Relaxed crystal structures

Li2PdCl4 (C2/m), relaxed in r2SCAN+rVV10:
{"group": "C2/m", "cell": {"a": 7.474, "b": 9.772, "c": 3.767, "beta": 96.91}, "sites": [["Pd", "2a", 0, 0, 0], ["Li", "4f", 0.25, 0.25, 0.5], ["Cl", "4g", 0, 0.2377, 0], ["Cl", "4i", 0.2649, 0, 0.3911]]}

PdBrCl (P-1), relaxed in r2SCAN+rVV10:
{"group": "P-1", "cell": {"a": 3.921, "b": 6.908, "c": 6.537, "alpha": 104.06, "beta": 105.34, "gamma": 62.29}, "sites": [["Pd", "1a", 0, 0, 0], ["Pd", "1c", 0, 0.5, 0], ["Cl", "2i", 0.0976, 0.281, 0.2467], ["Br", "2i", 0.8808, 0.2177, 0.7221]]}

Pd3BrCl5 (Cm), relaxed in r2SCAN+rVV10:
{"group": "Cm", "cell": {"a": 11.297, "b": 10.184, "c": 3.704, "beta": 97.69}, "sites": [["Pd", "4b", 0, 0.169, 0], ["Pd", "2a", 0.0015, 0.5, -0.0367], ["Br", "2a", 0.1375, 0, 0.259], ["Cl", "2a", 0.8669, 0, 0.8302], ["Cl", "4b", 0.1346, 0.3358, 0.1724], ["Cl", "4b", 0.8699, 0.3333, 0.7541]]}

Pd3Br2Cl4 (C2/m), relaxed in r2SCAN+rVV10:
{"group": "C2/m", "cell": {"a": 11.358, "b": 10.299, "c": 3.746, "beta": 98}, "sites": [["Pd", "4g", 0, 0.1719, 0], ["Pd", "2b", 0, 0.5, 0], ["Br", "4i", 0.1379, 0, 0.2198], ["Cl", "8j", 0.1317, 0.3366, 0.2119]]}

Pd2BrCl3 (P-1), relaxed in r2SCAN+rVV10:
{"group": "P-1", "cell": {"a": 3.852, "b": 13.644, "c": 6.455, "alpha": 104.76, "beta": 105.37, "gamma": 62.91}, "sites": [["Pd", "1a", 0, 0, 0], ["Pd", "2i", -0.0212, 0.2554, -0.0063], ["Pd", "1c", 0, 0.5, 0], ["Cl", "2i", 0.0711, 0.1487, 0.2472], ["Br", "2i", 0.8659, 0.109, 0.7176], ["Cl", "2i", 0.0897, 0.3955, 0.2575], ["Cl", "2i", 0.8838, 0.3616, 0.7383]]}

Pd3Br2Cl4 (C2/m), relaxed in r2SCAN+rVV10:
{"group": "C2/m", "cell": {"a": 6.873, "b": 10.294, "c": 6.645, "beta": 111.57}, "sites": [["Pd", "4g", 0, 0.172, 0], ["Pd", "2b", 0, 0.5, 0], ["Br", "4i", 0.0864, 0, 0.2694], ["Cl", "8j", 0.0806, 0.3365, 0.2583]]}

Pd3Br2Cl4 (C2/m), relaxed in r2SCAN:
{"group": "C2/m", "cell": {"a": 7.255, "b": 10.323, "c": 6.889, "beta": 111.74}, "sites": [["Pd", "4g", 0, 0.172, 0], ["Pd", "2b", 0, 0.5, 0], ["Br", "4i", 0.0804, 0, 0.2603], ["Cl", "8j", 0.0753, 0.3367, 0.2487]]}

Pd5Br2Cl8 (C2/m), relaxed in r2SCAN+rVV10:
{"group": "C2/m", "cell": {"a": 11.275, "b": 17.045, "c": 3.712, "beta": 97.99}, "sites": [["Pd", "4g", 0, 0.1039, 0], ["Pd", "4g", 0, 0.3014, 0], ["Pd", "2b", 0, 0.5, 0], ["Br", "4i", 0.1391, 0, 0.2206], ["Cl", "8j", 0.1331, 0.2031, 0.2131], ["Cl", "8j", 0.1318, 0.4006, 0.2115]]}
